Relaxed crystal structures

Sc2GaS (P63/mmc), relaxed in r2SCAN+rVV10:
{"group": "P6_3/mmc", "cell": {"a": 3.542, "c": 14.132}, "sites": [["Sc", "4f", "1/3", "2/3", 0.6087], ["Ga", "2c", "1/3", "2/3", 0.25], ["S", "2a", 0, 0, 0]]}
